Relaxed surfaces of Sb4Te3Se3 (Cm)

Miller indices refer to the conventional cell with roughly a = 20.3 Å, b = 4.2 Å, c = 7.3 Å, beta = 96.7°. A slab's termination, or an adsorbate's site, needn't be the most stable one. Unless it was free, the lattice is the bulk crystal's, which may come from another functional.

A (100) slab (8 Sb, 6 Se and 6 Te atoms), relaxed in r2SCAN+rVV10 with the first 8 atoms held:
20
Lattice="4.1806 0 0 0 7.2296 0 0 0 31.3378" pbc="T T F"
Sb 0 4.84 12.537
Sb 2.09 1.146 12.563
Se 2.09 6.014 14.074
Te 0 2.387 14.31
Te 2.09 3.615 17.045
Te 0 7.173 17.028
Sb 2.09 1.174 18.78
Sb 0 4.785 18.835
Te 2.09 1.204 7.217
Te 0 4.81 7.21
Sb 0 2.408 8.943
Sb 2.09 6.01 8.957
Se 0 7.211 10.73
Se 2.09 3.617 10.772
Se 0 2.377 20.611
Se 2.09 5.991 20.593
Sb 2.09 3.605 22.385
Sb 0 7.145 22.437
Se 0 4.786 23.868
Te 2.09 1.158 24.142

A (100) slab (12 Sb, 9 Se and 9 Te atoms), relaxed in r2SCAN+rVV10 with the first 10 atoms held:
30
Lattice="4.1806 0 0 0 7.2296 0 0 0 41.2257" pbc="T T F"
Te 2.09 3.615 17.045
Te 0 7.173 17.028
Sb 2.09 1.174 18.78
Sb 0 4.785 18.835
Se 0 2.376 20.65
Se 2.09 5.999 20.618
Sb 2.09 3.618 22.425
Sb 0 7.154 22.451
Se 0 4.792 23.962
Te 2.09 1.165 24.198
Te 2.09 1.215 7.04
Te 0 4.813 7.035
Sb 0 2.415 8.764
Sb 2.09 6.015 8.785
Se 2.09 3.636 10.594
Se 0 7.207 10.558
Sb 0 4.846 12.347
Sb 2.09 1.136 12.409
Se 2.09 6.031 13.865
Te 0 2.384 14.113
Te 0 2.385 27.125
Te 2.09 5.958 27.104
Sb 0 7.187 28.824
Sb 2.09 3.563 28.901
Se 2.09 1.165 30.665
Se 0 4.761 30.654
Sb 0 2.387 32.429
Sb 2.09 5.92 32.51
Se 2.09 3.569 33.925
Te 0 7.16 34.206
